Relaxed structures from a DFT study of C2H5 adsorbed on Al-terminated θ-CuAl2(001)

They can include metastable forms and reference structures, such as a clean host or a free molecule. Learned potentials proposed many of the starting structures, and made any amorphous part.

A slab (Al64C2Cu24H5), relaxed in rev-vdW-DF2 with the first 48 atoms held:
95
Lattice="12.0884 0 0 0 12.0884 0 0 0 25" pbc="T T F"
Al 3.979 0.957 6
Al 10.023 0.957 6
Al 0.957 2.065 6
Al 7.001 2.065 6
Al 5.088 3.979 6
Al 11.132 3.979 6
Al 2.065 5.088 6
Al 8.11 5.088 6
Al 3.979 7.001 6
Al 10.023 7.001 6
Al 0.957 8.11 6
Al 7.001 8.11 6
Al 5.088 10.023 6
Al 11.132 10.023 6
Al 2.065 11.132 6
Al 8.11 11.132 6
Cu 0 0 7.218
Cu 6.044 0 7.218
Cu 3.022 3.022 7.218
Cu 9.066 3.022 7.218
Cu 0 6.044 7.218
Cu 6.044 6.044 7.218
Cu 3.022 9.066 7.218
Cu 9.066 9.066 7.218
Al 2.065 0.957 8.435
Al 8.11 0.957 8.435
Al 5.088 2.065 8.435
Al 11.132 2.065 8.435
Al 0.957 3.979 8.435
Al 7.001 3.979 8.435
Al 3.979 5.088 8.435
Al 10.023 5.088 8.435
Al 2.065 7.001 8.435
Al 8.11 7.001 8.435
Al 5.088 8.11 8.435
Al 11.132 8.11 8.435
Al 0.957 10.023 8.435
Al 7.001 10.023 8.435
Al 3.979 11.132 8.435
Al 10.023 11.132 8.435
Cu 0 0 9.653
Cu 6.044 0 9.653
Cu 3.022 3.022 9.653
Cu 9.066 3.022 9.653
Cu 0 6.044 9.653
Cu 6.044 6.044 9.653
Cu 3.022 9.066 9.653
Cu 9.066 9.066 9.653
Al 3.962 0.941 10.803
Al 9.995 0.951 10.781
Al 0.932 2.072 10.81
Al 5.122 3.945 10.789
Al 11.131 3.961 10.818
Al 2.075 5.095 10.82
Al 8.123 5.101 10.804
Al 3.969 6.989 10.818
Al 10.016 6.997 10.81
Al 0.939 8.126 10.811
Al 6.995 8.135 10.813
Al 5.104 10.024 10.821
Al 11.125 10.028 10.849
Al 2.067 11.138 10.81
Al 8.111 11.159 10.785
Al 7.031 2.034 10.892
Cu 6.054 0.027 12.145
Cu 2.996 3.018 12.116
Cu 9.039 3.002 12.144
Cu 0.003 6.033 12.125
Cu 6.048 6.068 12.116
Cu 3.031 9.062 12.124
Cu 9.077 9.088 12.128
Cu 12.065 12.076 12.126
Al 9.816 11.339 13.014
Al 2.073 0.919 13.095
Al 5.08 2.128 13.07
Al 11.107 2.055 13.112
Al 0.883 3.909 13.087
Al 6.947 3.99 13.079
Al 3.974 5.092 13.099
Al 9.99 5.111 13.097
Al 2.114 6.951 13.089
Al 8.15 6.986 13.093
Al 11.171 8.132 13.103
Al 5.153 8.18 13.086
Al 0.935 9.985 13.105
Al 7.008 10.046 13.116
Al 3.946 11.165 13.097
Al 7.904 1.143 13.552
C 7.765 1.313 15.555
H 6.887 1.919 15.832
H 7.565 0.288 15.921
H 9.923 1.281 15.945
H 9.224 2.912 15.892
C 9.029 1.874 16.21
H 8.964 1.878 17.312

A slab (Al64C2Cu24H5), relaxed in rev-vdW-DF2 with the first 48 atoms held:
95
Lattice="12.0884 0 0 0 12.0884 0 0 0 25" pbc="T T F"
Al 3.979 0.957 6
Al 10.023 0.957 6
Al 0.957 2.065 6
Al 7.001 2.065 6
Al 5.088 3.979 6
Al 11.132 3.979 6
Al 2.065 5.088 6
Al 8.11 5.088 6
Al 3.979 7.001 6
Al 10.023 7.001 6
Al 0.957 8.11 6
Al 7.001 8.11 6
Al 5.088 10.023 6
Al 11.132 10.023 6
Al 2.065 11.132 6
Al 8.11 11.132 6
Cu 0 0 7.218
Cu 6.044 0 7.218
Cu 3.022 3.022 7.218
Cu 9.066 3.022 7.218
Cu 0 6.044 7.218
Cu 6.044 6.044 7.218
Cu 3.022 9.066 7.218
Cu 9.066 9.066 7.218
Al 2.065 0.957 8.435
Al 8.11 0.957 8.435
Al 5.088 2.065 8.435
Al 11.132 2.065 8.435
Al 0.957 3.979 8.435
Al 7.001 3.979 8.435
Al 3.979 5.088 8.435
Al 10.023 5.088 8.435
Al 2.065 7.001 8.435
Al 8.11 7.001 8.435
Al 5.088 8.11 8.435
Al 11.132 8.11 8.435
Al 0.957 10.023 8.435
Al 7.001 10.023 8.435
Al 3.979 11.132 8.435
Al 10.023 11.132 8.435
Cu 0 0 9.653
Cu 6.044 0 9.653
Cu 3.022 3.022 9.653
Cu 9.066 3.022 9.653
Cu 0 6.044 9.653
Cu 6.044 6.044 9.653
Cu 3.022 9.066 9.653
Cu 9.066 9.066 9.653
Al 3.981 0.938 10.819
Al 9.989 0.924 10.789
Al 0.948 2.073 10.822
Al 6.987 2.079 10.804
Al 5.095 3.975 10.81
Al 11.142 3.966 10.818
Al 2.083 5.104 10.811
Al 8.116 5.112 10.814
Al 3.985 7.006 10.849
Al 10.007 7.002 10.82
Al 0.955 8.115 10.81
Al 6.999 8.137 10.787
Al 5.115 10.018 10.78
Al 11.149 10.007 10.802
Al 2.091 11.137 10.811
Al 8.08 11.1 10.892
Cu 3.019 3.01 12.126
Cu 9.062 3.046 12.116
Cu 12.08 6.04 12.124
Cu 6.033 6.068 12.13
Cu 3.044 9.053 12.126
Cu 9.055 9.093 12.145
Cu 0.028 12.085 12.117
Cu 6.073 12.07 12.142
Al 5.291 8.32 13.015
Al 2.146 0.881 13.085
Al 8.166 0.966 13.078
Al 5.121 2.089 13.097
Al 11.136 2.071 13.099
Al 0.908 3.929 13.089
Al 6.96 3.964 13.094
Al 3.941 5.108 13.104
Al 9.96 5.155 13.086
Al 2.088 6.962 13.104
Al 8.107 7.022 13.115
Al 11.164 8.143 13.097
Al 0.948 9.985 13.095
Al 4.012 11.114 13.117
Al 10.033 11.194 13.069
Al 7.205 10.21 13.552
C 7.368 10.383 15.554
H 8.329 10.854 15.821
H 6.168 0.099 15.876
H 7.413 9.345 15.932
H 5.232 10.684 15.948
C 6.206 11.136 16.206
H 6.275 11.14 17.307

A slab (Al64C2Cu24H5), relaxed in rev-vdW-DF2 with the first 48 atoms held:
95
Lattice="12.0884 0 0 0 12.0884 0 0 0 25" pbc="T T F"
Al 3.979 0.957 6
Al 10.023 0.957 6
Al 0.957 2.065 6
Al 7.001 2.065 6
Al 5.088 3.979 6
Al 11.132 3.979 6
Al 2.065 5.088 6
Al 8.11 5.088 6
Al 3.979 7.001 6
Al 10.023 7.001 6
Al 0.957 8.11 6
Al 7.001 8.11 6
Al 5.088 10.023 6
Al 11.132 10.023 6
Al 2.065 11.132 6
Al 8.11 11.132 6
Cu 0 0 7.218
Cu 6.044 0 7.218
Cu 3.022 3.022 7.218
Cu 9.066 3.022 7.218
Cu 0 6.044 7.218
Cu 6.044 6.044 7.218
Cu 3.022 9.066 7.218
Cu 9.066 9.066 7.218
Al 2.065 0.957 8.435
Al 8.11 0.957 8.435
Al 5.088 2.065 8.435
Al 11.132 2.065 8.435
Al 0.957 3.979 8.435
Al 7.001 3.979 8.435
Al 3.979 5.088 8.435
Al 10.023 5.088 8.435
Al 2.065 7.001 8.435
Al 8.11 7.001 8.435
Al 5.088 8.11 8.435
Al 11.132 8.11 8.435
Al 0.957 10.023 8.435
Al 7.001 10.023 8.435
Al 3.979 11.132 8.435
Al 10.023 11.132 8.435
Cu 0 0 9.653
Cu 6.044 0 9.653
Cu 3.022 3.022 9.653
Cu 9.066 3.022 9.653
Cu 0 6.044 9.653
Cu 6.044 6.044 9.653
Cu 3.022 9.066 9.653
Cu 9.066 9.066 9.653
Al 3.962 0.939 10.811
Al 10.017 0.932 10.81
Al 0.951 2.068 10.81
Al 6.993 2.075 10.821
Al 5.1 3.969 10.818
Al 11.147 3.962 10.803
Al 2.064 5.104 10.82
Al 8.143 5.121 10.79
Al 3.954 6.995 10.813
Al 0.93 8.112 10.785
Al 6.987 8.123 10.804
Al 5.092 10.016 10.81
Al 11.137 9.995 10.78
Al 2.061 11.125 10.849
Al 8.128 11.131 10.818
Al 10.054 7.031 10.891
Cu 6.056 0.003 12.125
Cu 3.026 3.031 12.124
Cu 9.07 2.996 12.117
Cu 6.021 6.048 12.116
Cu 12.061 6.055 12.145
Cu 9.085 9.039 12.143
Cu 3.001 9.077 12.129
Cu 0.013 12.066 12.126
Al 0.749 9.817 13.013
Al 2.104 0.935 13.104
Al 8.182 0.88 13.086
Al 5.137 2.113 13.089
Al 11.17 2.074 13.095
Al 0.924 3.947 13.097
Al 6.995 3.974 13.099
Al 9.96 5.08 13.07
Al 3.91 5.152 13.086
Al 8.099 6.947 13.079
Al 2.043 7.006 13.116
Al 5.103 8.151 13.093
Al 6.978 9.99 13.096
Al 10.037 11.104 13.114
Al 3.958 11.171 13.103
Al 10.944 7.905 13.55
C 10.78 7.769 15.554
H 10.212 6.867 15.836
H 11.813 7.614 15.919
H 9.119 9.155 15.892
H 10.716 9.93 15.925
C 10.167 9.012 16.203
H 10.177 8.958 17.305

A slab (Al64C2Cu24H5), relaxed in rev-vdW-DF2 with the first 48 atoms held:
95
Lattice="12.0884 0 0 0 12.0884 0 0 0 25" pbc="T T F"
Al 3.979 0.957 6
Al 10.023 0.957 6
Al 0.957 2.065 6
Al 7.001 2.065 6
Al 5.088 3.979 6
Al 11.132 3.979 6
Al 2.065 5.088 6
Al 8.11 5.088 6
Al 3.979 7.001 6
Al 10.023 7.001 6
Al 0.957 8.11 6
Al 7.001 8.11 6
Al 5.088 10.023 6
Al 11.132 10.023 6
Al 2.065 11.132 6
Al 8.11 11.132 6
Cu 0 0 7.218
Cu 6.044 0 7.218
Cu 3.022 3.022 7.218
Cu 9.066 3.022 7.218
Cu 0 6.044 7.218
Cu 6.044 6.044 7.218
Cu 3.022 9.066 7.218
Cu 9.066 9.066 7.218
Al 2.065 0.957 8.435
Al 8.11 0.957 8.435
Al 5.088 2.065 8.435
Al 11.132 2.065 8.435
Al 0.957 3.979 8.435
Al 7.001 3.979 8.435
Al 3.979 5.088 8.435
Al 10.023 5.088 8.435
Al 2.065 7.001 8.435
Al 8.11 7.001 8.435
Al 5.088 8.11 8.435
Al 11.132 8.11 8.435
Al 0.957 10.023 8.435
Al 7.001 10.023 8.435
Al 3.979 11.132 8.435
Al 10.023 11.132 8.435
Cu 0 0 9.653
Cu 6.044 0 9.653
Cu 3.022 3.022 9.653
Cu 9.066 3.022 9.653
Cu 0 6.044 9.653
Cu 6.044 6.044 9.653
Cu 3.022 9.066 9.653
Cu 9.066 9.066 9.653
Al 3.966 0.947 10.818
Al 10.008 0.94 10.803
Al 0.924 2.099 10.79
Al 7.003 2.082 10.821
Al 5.112 3.973 10.813
Al 2.079 5.101 10.804
Al 8.137 5.089 10.786
Al 3.975 6.994 10.81
Al 10.018 6.973 10.78
Al 0.939 8.108 10.818
Al 7.006 8.103 10.849
Al 5.104 10.005 10.811
Al 11.138 9.998 10.81
Al 2.073 11.141 10.821
Al 8.116 11.134 10.81
Al 11.1 4.009 10.892
Cu 6.04 0.009 12.124
Cu 3.046 3.026 12.116
Cu 9.093 3.033 12.145
Cu 12.069 6.016 12.143
Cu 6.066 6.055 12.129
Cu 9.053 9.043 12.126
Cu 3.011 9.069 12.125
Cu 12.085 12.062 12.117
Al 8.318 6.794 13.014
Al 8.143 0.924 13.097
Al 2.07 0.952 13.099
Al 5.157 2.13 13.086
Al 11.195 2.057 13.069
Al 0.967 3.924 13.079
Al 7.023 3.984 13.116
Al 3.964 5.128 13.093
Al 2.089 6.968 13.097
Al 5.109 8.148 13.103
Al 11.119 8.083 13.113
Al 0.885 9.948 13.087
Al 6.963 10.001 13.105
Al 9.985 11.14 13.095
Al 3.929 11.18 13.089
Al 10.211 4.883 13.552
C 10.383 4.74 15.555
H 10.949 3.835 15.831
H 9.352 4.589 15.926
H 12.051 6.121 15.885
H 10.457 6.898 15.937
C 11.006 5.978 16.206
H 11.007 5.917 17.307

A slab (Al64C2Cu24H5), relaxed in rev-vdW-DF2 with the first 48 atoms held:
95
Lattice="12.0884 0 0 0 12.0884 0 0 0 25" pbc="T T F"
Al 3.979 0.957 6
Al 10.023 0.957 6
Al 0.957 2.065 6
Al 7.001 2.065 6
Al 5.088 3.979 6
Al 11.132 3.979 6
Al 2.065 5.088 6
Al 8.11 5.088 6
Al 3.979 7.001 6
Al 10.023 7.001 6
Al 0.957 8.11 6
Al 7.001 8.11 6
Al 5.088 10.023 6
Al 11.132 10.023 6
Al 2.065 11.132 6
Al 8.11 11.132 6
Cu 0 0 7.218
Cu 6.044 0 7.218
Cu 3.022 3.022 7.218
Cu 9.066 3.022 7.218
Cu 0 6.044 7.218
Cu 6.044 6.044 7.218
Cu 3.022 9.066 7.218
Cu 9.066 9.066 7.218
Al 2.065 0.957 8.435
Al 8.11 0.957 8.435
Al 5.088 2.065 8.435
Al 11.132 2.065 8.435
Al 0.957 3.979 8.435
Al 7.001 3.979 8.435
Al 3.979 5.088 8.435
Al 10.023 5.088 8.435
Al 2.065 7.001 8.435
Al 8.11 7.001 8.435
Al 5.088 8.11 8.435
Al 11.132 8.11 8.435
Al 0.957 10.023 8.435
Al 7.001 10.023 8.435
Al 3.979 11.132 8.435
Al 10.023 11.132 8.435
Cu 0 0 9.653
Cu 6.044 0 9.653
Cu 3.022 3.022 9.653
Cu 9.066 3.022 9.653
Cu 0 6.044 9.653
Cu 6.044 6.044 9.653
Cu 3.022 9.066 9.653
Cu 9.066 9.066 9.653
Al 9.998 0.951 10.811
Al 0.94 2.081 10.802
Al 6.973 2.071 10.78
Al 5.09 3.951 10.786
Al 11.134 3.973 10.81
Al 2.082 5.086 10.82
Al 8.103 5.082 10.849
Al 3.973 6.976 10.813
Al 10.005 6.984 10.811
Al 0.946 8.122 10.818
Al 6.994 8.113 10.81
Al 5.101 10.009 10.804
Al 11.141 10.015 10.821
Al 8.108 11.15 10.819
Al 2.099 11.164 10.789
Al 4.008 0.988 10.892
Cu 6.016 0.018 12.142
Cu 12.061 0.003 12.117
Cu 3.034 2.995 12.145
Cu 9.044 3.035 12.126
Cu 0.008 6.048 12.124
Cu 6.055 6.021 12.129
Cu 3.026 9.042 12.116
Cu 9.069 9.078 12.126
Al 6.796 3.768 13.015
Al 2.056 0.894 13.069
Al 8.078 0.972 13.115
Al 11.14 2.104 13.095
Al 0.925 3.946 13.098
Al 3.983 5.066 13.116
Al 10.001 5.126 13.104
Al 2.129 6.932 13.086
Al 8.148 6.98 13.104
Al 5.129 8.124 13.094
Al 11.18 8.159 13.089
Al 0.952 10.018 13.099
Al 6.968 9.999 13.097
Al 3.923 11.121 13.078
Al 9.945 11.206 13.086
Al 4.883 1.877 13.552
C 4.728 1.7 15.553
H 3.785 1.195 15.823
H 6.875 1.479 15.944
H 4.646 2.736 15.931
H 5.994 12.029 15.874
C 5.918 0.991 16.204
H 5.852 0.983 17.305
